Relaxed crystal structures

CeVO4 (P2/c), relaxed in r2SCAN:
{"group": "P2/c", "cell": {"a": 5, "b": 5.493, "c": 5.274, "beta": 97.43}, "sites": [["Ce", "2e", 0, 0.244, 0.25], ["V", "2f", 0.5, 0.6864, 0.25], ["O", "4g", 0.2561, 0.1023, 0.615], ["O", "4g", 0.2708, 0.4324, 0.9832]]}

CeVO4 (C2/m), relaxed in r2SCAN:
{"group": "C2/m", "cell": {"a": 10.601, "b": 3.686, "c": 10.256, "beta": 114.4}, "sites": [["Ce", "4i", 0.729, 0, 0.3418], ["V", "4i", 0.3443, 0, 0.1161], ["O", "4i", 0.2227, 0, 0.9127], ["O", "4i", 0.322, 0, 0.285], ["O", "4i", 0.5103, 0, 0.1506], ["O", "4i", 0.1551, 0, 0.4231]]}

CeVO4 (C2/m), relaxed in HSE06:
{"group": "C2/m", "cell": {"a": 10.849, "b": 3.652, "c": 10.221, "beta": 114.95}, "sites": [["Ce", "4i", 0.7229, 0, 0.3407], ["V", "4i", 0.3409, 0, 0.1179], ["O", "4i", 0.2285, 0, 0.9116], ["O", "4i", 0.3109, 0, 0.2853], ["O", "4i", 0.5044, 0, 0.1594], ["O", "4i", 0.1567, 0, 0.4275]]}

CeVO4 (C2/m), relaxed in r2SCAN:
{"group": "C2/m", "cell": {"a": 9.37, "b": 3.715, "c": 9.638, "beta": 105.34}, "sites": [["Ce", "4i", 0.7452, 0, 0.1592], ["V", "4i", 0.1216, 0, 0.4217], ["O", "4i", 0.9308, 0, 0.3756], ["O", "4i", 0.1468, 0, 0.2408], ["O", "4i", 0.6718, 0, 0.4426], ["O", "4i", 0.6533, 0, 0.9218]]}

GdTaO4 (P21/c), relaxed in r2SCAN:
{"group": "P2_1/c", "cell": {"a": 7.563, "b": 5.373, "c": 7.607, "beta": 98.89}, "sites": [["Gd", "4e", 0.353, 0.778, 0.1071], ["Ta", "4e", 0.1641, 0.2697, 0.3116], ["O", "4e", 0.1677, 0.1361, 0.0607], ["O", "4e", 0.0632, 0.5949, 0.1942], ["O", "4e", 0.3865, 0.4872, 0.3298], ["O", "4e", 0.3279, 0.003, 0.3764]]}

CeVO4 (P21/c), relaxed in r2SCAN:
{"group": "P2_1/c", "cell": {"a": 7.231, "b": 5.262, "c": 7.701, "beta": 101.72}, "sites": [["Ce", "4e", 0.3378, 0.7758, 0.0945], ["V", "4e", 0.1654, 0.2482, 0.2795], ["O", "4e", 0.1733, 0.1646, 0.0598], ["O", "4e", 0.0475, 0.5991, 0.2057], ["O", "4e", 0.3818, 0.4881, 0.3329], ["O", "4e", 0.3389, 0.0061, 0.3639]]}

CeVO4 (P21/m), relaxed in r2SCAN:
{"group": "P2_1/m", "cell": {"a": 6.713, "b": 3.715, "c": 7.332, "beta": 110.14}, "sites": [["Ce", "2e", 0.2834, 0.25, 0.0302], ["V", "2e", 0.0684, 0.25, 0.3716], ["O", "2e", 0.9281, 0.25, 0.1043], ["O", "2e", 0.3102, 0.25, 0.371], ["O", "2e", 0.0242, 0.25, 0.6213], ["O", "2e", 0.5159, 0.25, 0.8758]]}
